Relaxed structures from a DFT study of NF3 adsorbed on α-cristobalite SiO2(101) with 2.4 OSiMe3 and 2.4 OH per nm²

They can include metastable forms and reference structures, such as a clean host or a free molecule. Learned potentials proposed many of the starting structures, and made any amorphous part.

A slab (C12F3H48NO64Si36), relaxed in r2SCAN+rVV10 with the first 40 atoms held:
164
Lattice="12.8567 0 0 -2.0524 12.6918 0 0 0 29" pbc="T T F"
H 7.08 2.814 5
H 3.353 5.987 5
H -0.375 9.16 5
H 8.755 12.333 5
H 1.73 0.184 5.474
H 10.859 3.357 5.474
H 7.132 6.53 5.474
H 3.405 9.703 5.474
O 5.86 1.102 6.332
O 2.133 4.275 6.332
O 11.262 7.448 6.332
O 7.535 10.621 6.332
Si 6.589 2.542 6.355
Si 2.862 5.715 6.355
Si -0.866 8.888 6.355
Si 8.264 12.061 6.355
Si 2.254 0.294 6.843
O 9.267 0.518 6.773
Si 11.383 3.467 6.843
O 5.539 3.691 6.773
Si 7.656 6.64 6.843
O 1.812 6.864 6.773
Si 3.929 9.813 6.843
O 10.941 10.037 6.773
O 0 2.816 6.898
O 9.129 5.989 6.898
O 5.402 9.162 6.898
O 1.675 12.335 6.898
Si 5.232 0.017 7.345
O 2.383 1.84 7.29
Si 1.505 3.19 7.345
O 11.512 5.013 7.29
Si 10.634 6.363 7.345
O 7.785 8.186 7.29
Si 6.907 9.536 7.345
O 4.058 11.358 7.29
O 7.806 2.577 7.414
O 4.078 5.75 7.414
O 0.351 8.923 7.414
O 9.48 12.096 7.414
Si 9.104 1.72 7.841
Si 5.376 4.892 7.845
Si 1.649 8.07 7.837
O 10.41 2.671 7.866
O 6.682 5.843 7.866
O 2.958 9.017 7.865
Si 10.777 11.235 7.852
O -0.774 12.19 7.866
O 5.273 0.644 8.833
O 10.674 6.993 8.831
O 6.968 10.15 8.842
O 1.508 3.801 8.854
O 8.892 1.121 9.321
O 5.165 4.298 9.33
O 1.431 7.493 9.323
O 10.582 10.634 9.339
O 5.887 8.222 10.24
O 2.089 11.418 10.209
Si 4.812 0.194 10.311
O 0.443 1.915 10.312
O 9.606 5.08 10.257
Si 10.246 6.563 10.326
Si 6.517 9.707 10.326
Si 1.1 3.39 10.367
O 11.073 0.573 10.72
O 7.363 3.766 10.704
O 3.639 6.95 10.664
Si 9.577 1.167 10.782
Si 5.855 4.325 10.79
Si 2.145 7.544 10.767
O -0.12 10.083 10.791
Si -1.623 10.675 10.82
O 3.711 1.224 10.883
O 9.139 7.595 10.887
O 5.391 10.733 10.866
O 0.02 4.412 11.007
O 6.08 0.227 11.309
Si 12.547 0.886 11.311
O 2.399 3.435 11.328
Si 8.847 4.073 11.278
O 11.532 6.63 11.295
Si 5.111 7.233 11.262
Si 1.38 10.431 11.286
O 9.656 2.677 11.355
O 5.908 5.834 11.383
O 2.221 9.052 11.361
O 7.75 9.76 11.363
O -1.529 12.195 11.37
O 8.684 0.246 11.757
Si 3.627 2.521 11.845
O 4.992 3.385 11.774
O 1.287 6.622 11.759
O 10.329 9.784 11.814
Si 5.29 12.044 11.806
Si -0.084 5.774 11.879
Si 8.997 8.868 11.882
O 12.506 1.448 12.829
O 8.82 4.679 12.779
O 5.062 7.853 12.761
O 1.425 11.094 12.77
H 8.393 5.528 12.924
H 4.718 8.744 12.88
H 1.012 11.957 12.882
H 12.034 2.267 13.025
O 5.067 11.564 13.329
O 3.397 2.014 13.355
O -0.291 5.494 13.449
O 8.752 8.335 13.369
H 0.074 8.576 13.358
H 7.609 1.84 13.848
H 11.258 8.318 13.845
H 5.85 1.652 13.908
H 4.002 4.971 14.178
C -0.566 8.253 14.183
H 0.979 3.736 14.345
F 10.987 3.255 14.378
H 2.359 6.888 14.378
H 6.501 9.912 14.362
C 6.777 1.465 14.451
H 7.008 6.048 14.638
H 5.331 3.947 14.718
Si -0.071 6.546 14.731
Si 4.974 12.358 14.764
N 10.07 2.3 14.916
Si 3.202 2.715 14.857
C 4.294 4.224 14.92
Si 8.183 8.197 14.922
H 0.853 2.117 15.02
H -0.429 8.977 14.991
H 11.544 0.9 15.128
C 1.397 3.061 15.092
H 8.685 5.73 15.113
H 5.739 8.485 15.067
C 6.601 9.149 15.133
C 1.722 6.629 15.227
C 7.838 6.4 15.261
H 2.779 11.428 15.316
H 6.769 2.047 15.374
F 6.408 12.234 15.48
H 2.09 5.699 15.657
C 10.895 1.476 15.787
F 9.33 3.112 15.804
H 9.724 9.913 15.806
C 3.758 11.435 15.797
H 4.261 4.706 15.9
H 10.713 5.81 15.886
H 4.094 10.399 15.885
H 3.155 0.532 16.014
H 1.844 7.414 15.98
H 1.206 3.486 16.081
C 11.77 5.888 16.142
H 10.376 8.301 16.114
C 9.461 8.889 16.087
H 6.584 9.655 16.099
H 4.745 1.275 16.201
C 3.678 1.48 16.163
H 10.212 0.811 16.308
H 7.513 6.29 16.3
H -0.745 4.887 16.414
H 11.473 2.092 16.477
H 3.65 11.845 16.802
H -0.992 6.527 17.024
H 3.379 1.865 17.142
H 9.048 8.917 17.099
